Relaxed structures from a DFT study of the La adatom on La-terminated C15 Al2La(331)

They can include metastable forms and reference structures, such as a clean host or a free molecule. Learned potentials proposed many of the starting structures, and made any amorphous part.

A slab (Al69La34), relaxed in r2SCAN with the first 45 atoms held:
103
Lattice="8.6276 12.5356 0 -8.6276 12.5356 0 0 0 25" pbc="T T F"
Al 0 3.299 6.5
Al -4.314 9.567 6.5
Al -1.438 9.567 6.5
Al 1.438 9.567 6.5
Al 4.314 9.567 6.5
Al -2.876 15.834 6.5
Al 2.876 15.834 6.5
Al -1.438 22.102 6.5
Al 1.438 22.102 6.5
La 0 0 7.2
La -2.876 12.536 7.2
La 2.876 12.536 7.2
Al -2.876 7.257 7.433
Al 2.876 7.257 7.433
Al 0 19.793 7.433
La -5.752 14.515 7.666
La 0 14.515 7.666
La 5.752 14.515 7.666
Al -1.438 4.948 8.366
Al 1.438 4.948 8.366
Al -5.752 11.216 8.366
Al 0 11.216 8.366
Al 5.752 11.216 8.366
Al -4.314 17.484 8.366
Al -1.438 17.484 8.366
Al 1.438 17.484 8.366
Al 4.314 17.484 8.366
La 0 7.917 9.066
La -2.876 20.453 9.066
La 2.876 20.453 9.066
Al 0 2.639 9.299
Al -2.876 15.175 9.299
Al 2.876 15.175 9.299
La -2.876 9.896 9.532
La 2.876 9.896 9.532
La 0 22.432 9.532
Al -2.876 6.598 10.232
Al 2.876 6.598 10.232
Al -7.19 12.865 10.232
Al -4.314 12.865 10.232
Al -1.438 12.865 10.232
Al 1.438 12.865 10.232
Al 4.314 12.866 10.232
Al 7.19 12.866 10.232
Al 0 19.133 10.232
La -5.741 15.83 10.933
La -0.011 15.83 10.933
La 5.752 15.818 10.903
Al -5.741 10.556 11.186
Al -0.011 10.556 11.187
Al 5.752 10.568 11.167
La 0.006 5.331 11.418
La -2.876 17.888 11.377
La 2.87 17.866 11.418
Al 0.01 2.015 12.06
Al 4.306 8.282 12.142
Al -2.876 14.548 12.091
Al 2.866 14.55 12.06
Al -1.43 20.818 12.142
Al -4.322 8.254 12.188
Al -1.429 8.254 12.188
Al 1.421 8.256 12.189
Al 1.455 20.792 12.188
La 2.871 11.213 12.732
La 0.005 23.749 12.732
La -2.876 11.234 12.794
Al -2.876 5.992 13.055
Al 2.861 5.992 13.062
Al 0.016 18.527 13.061
La -5.759 13.289 13.2
La 0.008 13.289 13.2
La 5.752 13.333 13.183
Al -1.432 3.684 13.947
Al 1.448 3.683 13.945
Al 1.429 16.218 13.945
Al 4.308 16.22 13.947
Al -5.76 9.942 14.047
Al 0.009 9.941 14.046
Al 5.752 10.012 14.003
Al -4.303 16.208 13.963
Al -1.446 16.207 13.962
La -2.874 19.193 14.619
Al -0.018 1.359 14.814
La 0.015 6.493 14.835
Al 2.894 13.894 14.814
La 2.862 19.029 14.835
Al -2.875 13.916 14.987
La -2.875 8.696 15.158
La 2.898 8.71 15.153
La -0.022 21.246 15.153
Al -2.876 5.297 15.69
Al -7.221 11.692 15.722
Al -4.353 11.676 15.743
Al -1.398 11.676 15.743
Al 1.47 11.692 15.721
Al 4.326 11.731 15.713
Al 7.178 11.732 15.713
Al 2.966 5.306 15.754
Al -0.086 17.841 15.752
La 5.752 14.685 16.436
La -5.866 14.622 16.454
La 0.116 14.621 16.454
La -2.872 16.53 16.795

A slab (Al69La34), relaxed in r2SCAN with the first 45 atoms held:
103
Lattice="8.6276 12.5356 0 -8.6276 12.5356 0 0 0 25" pbc="T T F"
Al 0 3.299 6.5
Al -4.314 9.567 6.5
Al -1.438 9.567 6.5
Al 1.438 9.567 6.5
Al 4.314 9.567 6.5
Al -2.876 15.834 6.5
Al 2.876 15.834 6.5
Al -1.438 22.102 6.5
Al 1.438 22.102 6.5
La 0 0 7.2
La -2.876 12.536 7.2
La 2.876 12.536 7.2
Al -2.876 7.257 7.433
Al 2.876 7.257 7.433
Al 0 19.793 7.433
La -5.752 14.515 7.666
La 0 14.515 7.666
La 5.752 14.515 7.666
Al -1.438 4.948 8.366
Al 1.438 4.948 8.366
Al -5.752 11.216 8.366
Al 0 11.216 8.366
Al 5.752 11.216 8.366
Al -4.314 17.484 8.366
Al -1.438 17.484 8.366
Al 1.438 17.484 8.366
Al 4.314 17.484 8.366
La 0 7.917 9.066
La -2.876 20.453 9.066
La 2.876 20.453 9.066
Al 0 2.639 9.299
Al -2.876 15.175 9.299
Al 2.876 15.175 9.299
La -2.876 9.896 9.532
La 2.876 9.896 9.532
La 0 22.432 9.532
Al -2.876 6.598 10.232
Al 2.876 6.598 10.232
Al -7.19 12.865 10.232
Al -4.314 12.865 10.232
Al -1.438 12.865 10.232
Al 1.438 12.865 10.232
Al 4.314 12.866 10.232
Al 7.19 12.866 10.232
Al 0 19.133 10.232
La -0.011 15.833 10.941
La 5.763 15.833 10.941
La -5.752 15.817 10.954
Al -5.752 10.58 11.208
Al -0.008 10.558 11.166
Al 5.76 10.559 11.166
La -0.005 5.367 11.355
La -2.87 17.903 11.355
La 2.876 17.862 11.442
Al 0.01 2.003 12.068
Al 1.432 8.281 12.146
Al 4.32 8.281 12.145
Al -2.886 14.539 12.068
Al 2.876 14.559 12.059
Al -4.331 8.251 12.205
Al -1.448 8.268 12.165
Al -1.427 20.804 12.165
Al 1.455 20.786 12.205
La 2.876 11.202 12.714
La -2.884 11.225 12.764
La 0.009 23.76 12.764
Al 2.876 6.003 13.022
Al -2.883 5.984 13.093
Al 0.008 18.52 13.093
La 0.035 13.286 13.173
La 5.717 13.287 13.172
La -5.752 13.382 13.454
Al 1.405 3.722 13.872
Al -4.281 16.258 13.872
Al -1.406 3.662 13.975
Al 0.006 9.972 14.003
Al 5.746 9.972 14.003
Al -1.47 16.197 13.975
Al 1.422 16.227 13.978
Al 4.33 16.227 13.978
Al -5.752 9.931 14.076
La 0.044 6.606 14.666
La -2.919 19.141 14.665
Al -0.08 1.297 14.82
Al -2.795 13.832 14.821
Al 2.876 13.874 14.802
La 2.876 19.002 14.878
La 2.877 8.698 15.127
La -2.845 8.685 15.176
La -0.031 21.22 15.176
Al 2.876 5.293 15.744
Al -1.395 11.662 15.737
Al 1.456 11.674 15.702
Al 4.296 11.675 15.702
Al 7.148 11.662 15.737
Al -2.713 5.252 15.796
Al -4.295 11.65 15.751
Al -7.209 11.651 15.752
Al -0.162 17.788 15.796
La 0.077 14.589 16.438
La 5.675 14.589 16.438
La 0.252 3.671 16.769
La -3.126 16.207 16.769

A slab (Al69La34), relaxed in r2SCAN with the first 45 atoms held:
103
Lattice="8.6276 12.5356 0 -8.6276 12.5356 0 0 0 25" pbc="T T F"
Al 0 3.299 6.5
Al -4.314 9.567 6.5
Al -1.438 9.567 6.5
Al 1.438 9.567 6.5
Al 4.314 9.567 6.5
Al -2.876 15.834 6.5
Al 2.876 15.834 6.5
Al -1.438 22.102 6.5
Al 1.438 22.102 6.5
La 0 0 7.2
La -2.876 12.536 7.2
La 2.876 12.536 7.2
Al -2.876 7.257 7.433
Al 2.876 7.257 7.433
Al 0 19.793 7.433
La -5.752 14.515 7.666
La 0 14.515 7.666
La 5.752 14.515 7.666
Al -1.438 4.948 8.366
Al 1.438 4.948 8.366
Al -5.752 11.216 8.366
Al 0 11.216 8.366
Al 5.752 11.216 8.366
Al -4.314 17.484 8.366
Al -1.438 17.484 8.366
Al 1.438 17.484 8.366
Al 4.314 17.484 8.366
La 0 7.917 9.066
La -2.876 20.453 9.066
La 2.876 20.453 9.066
Al 0 2.639 9.299
Al -2.876 15.175 9.299
Al 2.876 15.175 9.299
La -2.876 9.896 9.532
La 2.876 9.896 9.532
La 0 22.432 9.532
Al -2.876 6.598 10.232
Al 2.876 6.598 10.232
Al -7.19 12.865 10.232
Al -4.314 12.865 10.232
Al -1.438 12.865 10.232
Al 1.438 12.865 10.232
Al 4.314 12.866 10.232
Al 7.19 12.866 10.232
Al 0 19.133 10.232
La -5.737 15.825 10.915
La -0.001 15.811 10.906
La 5.761 15.825 10.905
Al -5.744 10.566 11.178
Al 0.001 10.564 11.191
Al 5.734 10.574 11.179
La 0.026 5.331 11.432
La -2.88 17.896 11.368
La 2.857 17.859 11.412
Al 0.025 2.024 12.063
Al -4.338 8.249 12.135
Al -2.859 14.53 12.075
Al 2.863 14.559 12.062
Al -1.43 8.242 12.162
Al 1.424 8.276 12.212
Al 4.301 8.294 12.177
Al -1.454 20.82 12.159
Al 1.442 20.801 12.169
La -0.008 23.761 12.717
La -2.861 11.192 12.825
La 2.861 11.257 12.777
Al -2.866 5.989 13.031
Al -0.011 18.537 13.038
Al 2.891 6.002 13.079
La -5.743 13.308 13.197
La 5.771 13.369 13.153
La 0.016 13.277 13.305
Al -1.404 3.699 13.948
Al -4.3 16.2 13.873
Al -1.428 16.228 13.869
Al 1.411 16.243 13.923
Al 4.336 16.242 13.944
Al 1.497 3.688 13.982
Al -0.033 9.888 14.032
Al -5.804 9.972 13.994
Al 5.751 10.025 14.019
La -2.86 19.186 14.708
Al 0.026 1.396 14.814
La 0.036 6.521 14.844
Al 2.954 14.014 14.823
La 2.869 19.044 14.791
Al -2.831 13.86 14.975
La -3.002 8.598 15.071
La -0.022 21.282 15.131
La 2.881 8.77 15.203
Al -2.861 5.314 15.677
Al -7.239 11.742 15.698
Al 4.428 11.787 15.715
Al 7.214 11.772 15.715
Al -0.078 17.893 15.707
Al 3.017 5.293 15.76
Al -4.468 11.642 15.785
Al 1.729 11.918 15.937
Al -2.895 16.293 16.192
La 5.803 14.722 16.448
La -1.291 11.363 16.531
La -5.696 14.66 16.529
La 0.055 14.882 16.536

A slab (Al69La34), relaxed in r2SCAN with the first 45 atoms held:
103
Lattice="8.6276 12.5356 0 -8.6276 12.5356 0 0 0 25" pbc="T T F"
Al 0 3.299 6.5
Al -4.314 9.567 6.5
Al -1.438 9.567 6.5
Al 1.438 9.567 6.5
Al 4.314 9.567 6.5
Al -2.876 15.834 6.5
Al 2.876 15.834 6.5
Al -1.438 22.102 6.5
Al 1.438 22.102 6.5
La 0 0 7.2
La -2.876 12.536 7.2
La 2.876 12.536 7.2
Al -2.876 7.257 7.433
Al 2.876 7.257 7.433
Al 0 19.793 7.433
La -5.752 14.515 7.666
La 0 14.515 7.666
La 5.752 14.515 7.666
Al -1.438 4.948 8.366
Al 1.438 4.948 8.366
Al -5.752 11.216 8.366
Al 0 11.216 8.366
Al 5.752 11.216 8.366
Al -4.314 17.484 8.366
Al -1.438 17.484 8.366
Al 1.438 17.484 8.366
Al 4.314 17.484 8.366
La 0 7.917 9.066
La -2.876 20.453 9.066
La 2.876 20.453 9.066
Al 0 2.639 9.299
Al -2.876 15.175 9.299
Al 2.876 15.175 9.299
La -2.876 9.896 9.532
La 2.876 9.896 9.532
La 0 22.432 9.532
Al -2.876 6.598 10.232
Al 2.876 6.598 10.232
Al -7.19 12.865 10.232
Al -4.314 12.865 10.232
Al -1.438 12.865 10.232
Al 1.438 12.865 10.232
Al 4.314 12.866 10.232
Al 7.19 12.866 10.232
Al 0 19.133 10.232
La -5.752 15.814 10.901
La -0.003 15.815 10.899
La 5.751 15.824 10.898
Al -5.746 10.573 11.185
Al -0.013 10.557 11.185
Al 5.758 10.556 11.176
La -0.004 5.337 11.399
La -2.873 17.865 11.395
La 2.875 17.88 11.434
Al 0.017 2.008 12.062
Al -2.88 14.554 12.077
Al 2.874 14.556 12.06
Al -4.32 8.275 12.169
Al -1.436 8.268 12.163
Al 1.428 8.259 12.172
Al 4.331 8.258 12.173
Al -1.446 20.791 12.171
Al 1.434 20.8 12.174
La 2.893 11.213 12.713
La -0.017 23.759 12.742
La -2.853 11.236 12.827
Al -2.88 5.992 13.042
Al 2.874 6.001 13.025
Al -0.004 18.518 13.042
La -0.001 13.33 13.177
La 5.751 13.338 13.177
La -5.735 13.311 13.29
Al -1.436 3.684 13.938
Al 1.438 3.702 13.909
Al -1.444 16.2 13.939
Al 1.429 16.211 13.94
Al 4.313 16.216 13.941
Al -4.327 16.256 13.897
Al -5.781 9.98 13.951
Al 0.036 9.966 14.003
Al 5.75 9.985 14.021
Al -0.014 1.377 14.837
La -0.011 6.514 14.791
Al 2.886 13.923 14.811
La -2.874 19.034 14.801
Al -2.864 13.991 14.904
La 2.859 19.091 14.859
La 2.894 8.735 15.131
La -2.879 8.659 15.181
La -0.05 21.184 15.215
Al -2.869 5.286 15.675
Al 2.866 5.37 15.662
Al 4.328 11.743 15.713
Al 7.173 11.739 15.698
Al 1.523 11.758 15.697
Al -0.022 17.809 15.672
Al -7.236 11.681 15.807
Al -1.227 11.682 15.761
La 5.755 14.686 16.432
Al -5.831 9.394 16.508
La -0.009 14.682 16.471
La -5.756 14.896 16.461
La -4.143 11.95 16.918

A slab (Al69La34), relaxed in r2SCAN with the first 45 atoms held:
103
Lattice="8.6276 12.5356 0 -8.6276 12.5356 0 0 0 25" pbc="T T F"
Al 0 3.299 6.5
Al -4.314 9.567 6.5
Al -1.438 9.567 6.5
Al 1.438 9.567 6.5
Al 4.314 9.567 6.5
Al -2.876 15.834 6.5
Al 2.876 15.834 6.5
Al -1.438 22.102 6.5
Al 1.438 22.102 6.5
La 0 0 7.2
La -2.876 12.536 7.2
La 2.876 12.536 7.2
Al -2.876 7.257 7.433
Al 2.876 7.257 7.433
Al 0 19.793 7.433
La -5.752 14.515 7.666
La 0 14.515 7.666
La 5.752 14.515 7.666
Al -1.438 4.948 8.366
Al 1.438 4.948 8.366
Al -5.752 11.216 8.366
Al 0 11.216 8.366
Al 5.752 11.216 8.366
Al -4.314 17.484 8.366
Al -1.438 17.484 8.366
Al 1.438 17.484 8.366
Al 4.314 17.484 8.366
La 0 7.917 9.066
La -2.876 20.453 9.066
La 2.876 20.453 9.066
Al 0 2.639 9.299
Al -2.876 15.175 9.299
Al 2.876 15.175 9.299
La -2.876 9.896 9.532
La 2.876 9.896 9.532
La 0 22.432 9.532
Al -2.876 6.598 10.232
Al 2.876 6.598 10.232
Al -7.19 12.865 10.232
Al -4.314 12.865 10.232
Al -1.438 12.865 10.232
Al 1.438 12.865 10.232
Al 4.314 12.866 10.232
Al 7.19 12.866 10.232
Al 0 19.133 10.232
La -5.75 15.823 10.895
La 0 15.81 10.908
La 5.75 15.823 10.895
Al -5.746 10.561 11.175
Al 0 10.567 11.209
Al 5.746 10.561 11.175
La 0 5.345 11.421
La -2.872 17.858 11.415
La 2.872 17.858 11.415
Al 0 2.038 12.05
Al -2.857 14.543 12.067
Al 2.857 14.543 12.067
Al -4.331 8.262 12.167
Al -1.445 8.269 12.161
Al 1.445 8.269 12.161
Al 4.331 8.262 12.168
Al -1.447 20.788 12.178
Al 1.447 20.788 12.179
La 0 23.762 12.714
La -2.892 11.227 12.786
La 2.892 11.228 12.786
Al -2.88 6.001 13.037
Al 2.88 6.001 13.037
La -5.78 13.364 13.149
La 5.78 13.364 13.149
Al 0 18.523 13.06
La 0 13.244 13.358
Al -1.436 3.707 13.933
Al 1.436 3.707 13.933
Al -4.332 16.239 13.94
Al -1.425 16.208 13.939
Al 1.425 16.208 13.938
Al 4.332 16.239 13.94
Al 0 9.856 13.997
Al -5.795 9.981 14
Al 5.795 9.981 14
Al 0 1.412 14.8
La 0 6.586 14.804
Al -2.969 14.002 14.822
Al 2.969 14.002 14.822
La -2.88 19.049 14.801
La 2.88 19.049 14.801
La -2.928 8.721 15.149
La 2.928 8.722 15.149
La 0 21.258 15.142
Al -2.87 5.323 15.683
Al 2.87 5.324 15.683
Al -7.245 11.769 15.699
Al -4.537 11.756 15.69
Al 4.537 11.756 15.69
Al 7.246 11.769 15.699
Al 0 17.839 15.697
Al -1.871 11.913 15.924
Al 1.872 11.914 15.925
La -5.818 14.73 16.446
La 5.819 14.73 16.446
La 0 14.682 16.468
La 0 9.936 17.126

A slab (Al69La34), relaxed in r2SCAN with the first 45 atoms held:
103
Lattice="8.6276 12.5356 0 -8.6276 12.5356 0 0 0 25" pbc="T T F"
Al 0 3.299 6.5
Al -4.314 9.567 6.5
Al -1.438 9.567 6.5
Al 1.438 9.567 6.5
Al 4.314 9.567 6.5
Al -2.876 15.834 6.5
Al 2.876 15.834 6.5
Al -1.438 22.102 6.5
Al 1.438 22.102 6.5
La 0 0 7.2
La -2.876 12.536 7.2
La 2.876 12.536 7.2
Al -2.876 7.257 7.433
Al 2.876 7.257 7.433
Al 0 19.793 7.433
La -5.752 14.515 7.666
La 0 14.515 7.666
La 5.752 14.515 7.666
Al -1.438 4.948 8.366
Al 1.438 4.948 8.366
Al -5.752 11.216 8.366
Al 0 11.216 8.366
Al 5.752 11.216 8.366
Al -4.314 17.484 8.366
Al -1.438 17.484 8.366
Al 1.438 17.484 8.366
Al 4.314 17.484 8.366
La 0 7.917 9.066
La -2.876 20.453 9.066
La 2.876 20.453 9.066
Al 0 2.639 9.299
Al -2.876 15.175 9.299
Al 2.876 15.175 9.299
La -2.876 9.896 9.532
La 2.876 9.896 9.532
La 0 22.432 9.532
Al -2.876 6.598 10.232
Al 2.876 6.598 10.232
Al -7.19 12.865 10.232
Al -4.314 12.865 10.232
Al -1.438 12.865 10.232
Al 1.438 12.865 10.232
Al 4.314 12.866 10.232
Al 7.19 12.866 10.232
Al 0 19.133 10.232
La -5.741 15.813 10.905
La -0.01 15.813 10.905
La 5.752 15.83 10.894
Al 5.752 10.55 11.168
Al -5.737 10.569 11.188
Al -0.015 10.569 11.188
La -0.005 5.342 11.408
La -2.876 17.833 11.424
La 2.881 17.878 11.408
Al -0.001 2.027 12.053
Al -2.876 14.531 12.121
Al 2.876 14.563 12.053
Al 1.44 8.248 12.167
Al 4.333 8.24 12.168
Al -4.316 8.278 12.18
Al -1.435 8.278 12.18
Al -1.457 20.776 12.168
Al 1.437 20.784 12.167
La 2.908 11.211 12.705
La -0.032 23.746 12.705
La -2.875 11.242 12.891
Al -2.876 6.013 13.051
Al 2.878 5.989 13.051
Al -0.002 18.525 13.051
La -5.775 13.331 13.211
La 0.024 13.33 13.211
La 5.752 13.345 13.167
Al -1.444 3.705 13.936
Al 1.435 3.695 13.934
Al 1.441 16.23 13.934
Al 4.32 16.24 13.936
Al -5.816 9.932 13.983
Al 0.065 9.932 13.982
Al 5.752 9.968 14.014
Al -4.329 16.197 13.962
Al -1.422 16.197 13.962
Al -0.045 1.415 14.798
La -0.003 6.526 14.805
Al 2.921 13.95 14.798
La -2.876 19.022 14.821
La 2.879 19.062 14.806
La 2.911 8.71 15.132
Al -2.876 13.98 15.055
La -0.035 21.245 15.133
La -2.876 8.763 15.173
Al -2.876 5.331 15.69
Al 2.863 5.328 15.681
Al 4.36 11.746 15.7
Al 7.143 11.746 15.7
Al -7.388 11.767 15.687
Al 1.636 11.767 15.687
Al 0.013 17.864 15.681
Al -4.695 11.586 15.762
Al -1.057 11.586 15.761
La 5.752 14.719 16.434
La -5.82 14.722 16.479
La 0.069 14.722 16.479
La -2.874 12.506 17.879

A slab (Al69La34), relaxed in r2SCAN with the first 45 atoms held:
103
Lattice="8.6276 12.5356 0 -8.6276 12.5356 0 0 0 25" pbc="T T F"
Al 0 3.299 6.5
Al -4.314 9.567 6.5
Al -1.438 9.567 6.5
Al 1.438 9.567 6.5
Al 4.314 9.567 6.5
Al -2.876 15.834 6.5
Al 2.876 15.834 6.5
Al -1.438 22.102 6.5
Al 1.438 22.102 6.5
La 0 0 7.2
La -2.876 12.536 7.2
La 2.876 12.536 7.2
Al -2.876 7.257 7.433
Al 2.876 7.257 7.433
Al 0 19.793 7.433
La -5.752 14.515 7.666
La 0 14.515 7.666
La 5.752 14.515 7.666
Al -1.438 4.948 8.366
Al 1.438 4.948 8.366
Al -5.752 11.216 8.366
Al 0 11.216 8.366
Al 5.752 11.216 8.366
Al -4.314 17.484 8.366
Al -1.438 17.484 8.366
Al 1.438 17.484 8.366
Al 4.314 17.484 8.366
La 0 7.917 9.066
La -2.876 20.453 9.066
La 2.876 20.453 9.066
Al 0 2.639 9.299
Al -2.876 15.175 9.299
Al 2.876 15.175 9.299
La -2.876 9.896 9.532
La 2.876 9.896 9.532
La 0 22.432 9.532
Al -2.876 6.598 10.232
Al 2.876 6.598 10.232
Al -7.19 12.865 10.232
Al -4.314 12.865 10.232
Al -1.438 12.865 10.232
Al 1.438 12.865 10.232
Al 4.314 12.866 10.232
Al 7.19 12.866 10.232
Al 0 19.133 10.232
La -5.742 15.813 10.905
La -0.01 15.813 10.905
La 5.752 15.831 10.894
Al 5.751 10.55 11.168
Al -5.737 10.569 11.188
Al -0.015 10.569 11.188
La -0.005 5.343 11.408
La -2.876 17.833 11.424
La 2.881 17.878 11.408
Al -0.001 2.027 12.053
Al -2.876 14.532 12.121
Al 2.877 14.563 12.053
Al 1.44 8.248 12.166
Al 4.333 8.24 12.168
Al -4.317 8.278 12.18
Al -1.435 8.278 12.18
Al -1.458 20.775 12.168
Al 1.436 20.783 12.167
La 2.909 11.211 12.706
La -0.033 23.746 12.706
La -2.876 11.242 12.893
Al -2.876 6.013 13.051
Al 2.878 5.989 13.052
Al -0.002 18.525 13.052
La -5.775 13.33 13.212
La 0.023 13.331 13.211
La 5.752 13.345 13.167
Al -1.444 3.704 13.936
Al 1.435 3.695 13.934
Al 1.441 16.23 13.934
Al 4.32 16.24 13.936
Al -5.817 9.932 13.983
Al 0.064 9.932 13.983
Al 5.752 9.967 14.014
Al -4.33 16.197 13.961
Al -1.422 16.197 13.962
Al -0.046 1.414 14.798
La -0.003 6.526 14.805
Al 2.921 13.95 14.798
La -2.876 19.022 14.822
La 2.879 19.061 14.806
La 2.911 8.71 15.132
Al -2.875 13.981 15.055
La -0.036 21.245 15.133
La -2.876 8.762 15.173
Al -2.876 5.331 15.69
Al 2.862 5.327 15.681
Al 4.36 11.746 15.7
Al 7.142 11.746 15.7
Al -7.389 11.767 15.687
Al 1.635 11.767 15.687
Al 0.014 17.863 15.681
Al -4.696 11.585 15.763
Al -1.058 11.586 15.761
La 5.751 14.719 16.434
La -5.822 14.721 16.479
La 0.069 14.722 16.479
La -2.876 12.509 17.878

A slab (Al69La34), relaxed in r2SCAN with the first 45 atoms held:
103
Lattice="8.6276 12.5356 0 -8.6276 12.5356 0 0 0 25" pbc="T T F"
Al 0 3.299 6.5
Al -4.314 9.567 6.5
Al -1.438 9.567 6.5
Al 1.438 9.567 6.5
Al 4.314 9.567 6.5
Al -2.876 15.834 6.5
Al 2.876 15.834 6.5
Al -1.438 22.102 6.5
Al 1.438 22.102 6.5
La 0 0 7.2
La -2.876 12.536 7.2
La 2.876 12.536 7.2
Al -2.876 7.257 7.433
Al 2.876 7.257 7.433
Al 0 19.793 7.433
La -5.752 14.515 7.666
La 0 14.515 7.666
La 5.752 14.515 7.666
Al -1.438 4.948 8.366
Al 1.438 4.948 8.366
Al -5.752 11.216 8.366
Al 0 11.216 8.366
Al 5.752 11.216 8.366
Al -4.314 17.484 8.366
Al -1.438 17.484 8.366
Al 1.438 17.484 8.366
Al 4.314 17.484 8.366
La 0 7.917 9.066
La -2.876 20.453 9.066
La 2.876 20.453 9.066
Al 0 2.639 9.299
Al -2.876 15.175 9.299
Al 2.876 15.175 9.299
La -2.876 9.896 9.532
La 2.876 9.896 9.532
La 0 22.432 9.532
Al -2.876 6.598 10.232
Al 2.876 6.598 10.232
Al -7.19 12.865 10.232
Al -4.314 12.865 10.232
Al -1.438 12.865 10.232
Al 1.438 12.865 10.232
Al 4.314 12.866 10.232
Al 7.19 12.866 10.232
Al 0 19.133 10.232
La -5.75 15.823 10.895
La 0 15.81 10.908
La 5.75 15.823 10.895
Al -5.746 10.561 11.175
Al 0 10.567 11.209
Al 5.746 10.561 11.175
La 0 5.345 11.422
La -2.872 17.858 11.415
La 2.872 17.858 11.415
Al 0 2.037 12.05
Al -2.858 14.543 12.066
Al 2.858 14.543 12.066
Al -4.331 8.261 12.168
Al -1.444 8.269 12.161
Al 1.445 8.269 12.162
Al 4.331 8.261 12.168
Al -1.446 20.787 12.178
Al 1.447 20.787 12.178
La 0 23.762 12.715
La -2.893 11.227 12.784
La 2.893 11.227 12.785
Al -2.88 6.001 13.037
Al 2.88 6.001 13.037
La -5.78 13.364 13.149
La 5.78 13.364 13.149
Al 0 18.522 13.06
La 0 13.244 13.357
Al -1.436 3.706 13.933
Al 1.436 3.706 13.933
Al -4.332 16.238 13.94
Al -1.425 16.208 13.939
Al 1.425 16.208 13.938
Al 4.332 16.238 13.94
Al 0 9.857 13.999
Al -5.795 9.98 14
Al 5.795 9.98 14
Al 0 1.411 14.8
La 0 6.586 14.804
Al -2.968 13.999 14.821
Al 2.968 14 14.821
La -2.88 19.048 14.801
La 2.88 19.049 14.801
La -2.926 8.722 15.148
La 2.927 8.722 15.148
La 0 21.258 15.142
Al -2.87 5.323 15.682
Al 2.87 5.323 15.682
Al -7.245 11.768 15.7
Al -4.535 11.755 15.69
Al 4.536 11.755 15.69
Al 7.245 11.768 15.7
Al 0 17.838 15.697
Al -1.867 11.91 15.921
Al 1.868 11.91 15.922
La -5.817 14.729 16.446
La 5.817 14.729 16.446
La 0 14.681 16.467
La 0 9.93 17.13

A slab (Al69La34), relaxed in r2SCAN with the first 45 atoms held:
103
Lattice="8.6276 12.5356 0 -8.6276 12.5356 0 0 0 25" pbc="T T F"
Al 0 3.299 6.5
Al -4.314 9.567 6.5
Al -1.438 9.567 6.5
Al 1.438 9.567 6.5
Al 4.314 9.567 6.5
Al -2.876 15.834 6.5
Al 2.876 15.834 6.5
Al -1.438 22.102 6.5
Al 1.438 22.102 6.5
La 0 0 7.2
La -2.876 12.536 7.2
La 2.876 12.536 7.2
Al -2.876 7.257 7.433
Al 2.876 7.257 7.433
Al 0 19.793 7.433
La -5.752 14.515 7.666
La 0 14.515 7.666
La 5.752 14.515 7.666
Al -1.438 4.948 8.366
Al 1.438 4.948 8.366
Al -5.752 11.216 8.366
Al 0 11.216 8.366
Al 5.752 11.216 8.366
Al -4.314 17.484 8.366
Al -1.438 17.484 8.366
Al 1.438 17.484 8.366
Al 4.314 17.484 8.366
La 0 7.917 9.066
La -2.876 20.453 9.066
La 2.876 20.453 9.066
Al 0 2.639 9.299
Al -2.876 15.175 9.299
Al 2.876 15.175 9.299
La -2.876 9.896 9.532
La 2.876 9.896 9.532
La 0 22.432 9.532
Al -2.876 6.598 10.232
Al 2.876 6.598 10.232
Al -7.19 12.865 10.232
Al -4.314 12.865 10.232
Al -1.438 12.865 10.232
Al 1.438 12.865 10.232
Al 4.314 12.866 10.232
Al 7.19 12.866 10.232
Al 0 19.133 10.232
La -5.752 15.83 10.893
La 0.01 15.813 10.905
La 5.741 15.813 10.905
Al -5.752 10.55 11.169
Al 0.015 10.57 11.188
Al 5.737 10.569 11.187
La 0.005 5.342 11.408
La 2.876 17.834 11.424
La -2.881 17.877 11.408
Al 0 2.027 12.053
Al 2.875 14.532 12.12
Al -2.877 14.563 12.053
Al -4.334 8.241 12.168
Al -1.439 8.249 12.167
Al 1.435 8.278 12.18
Al 4.316 8.278 12.179
Al -1.436 20.783 12.167
Al 1.457 20.776 12.168
La -2.909 11.212 12.705
La 0.032 23.747 12.705
La 2.876 11.242 12.893
Al -2.878 5.99 13.052
Al 2.875 6.013 13.05
Al 0.002 18.525 13.052
La -5.753 13.346 13.168
La -0.023 13.332 13.213
La 5.775 13.333 13.212
Al -1.436 3.696 13.934
Al 1.444 3.706 13.936
Al -4.321 16.241 13.936
Al -1.441 16.232 13.934
Al -0.065 9.934 13.982
Al 5.817 9.933 13.983
Al -5.752 9.969 14.014
Al 1.421 16.198 13.963
Al 4.329 16.198 13.963
Al 0.045 1.416 14.799
La 0.002 6.527 14.806
Al -2.922 13.951 14.798
La 2.876 19.024 14.822
La -2.88 19.062 14.806
La -2.911 8.711 15.133
Al 2.875 13.983 15.059
La 0.036 21.247 15.132
La 2.876 8.764 15.173
Al -2.863 5.33 15.681
Al 2.875 5.332 15.69
Al -7.144 11.747 15.701
Al -4.36 11.747 15.7
Al -1.637 11.769 15.686
Al 7.387 11.769 15.688
Al -0.013 17.866 15.681
Al 1.054 11.585 15.764
Al 4.695 11.589 15.759
La -5.753 14.721 16.434
La -0.07 14.725 16.479
La 5.821 14.727 16.48
La 2.879 12.505 17.879
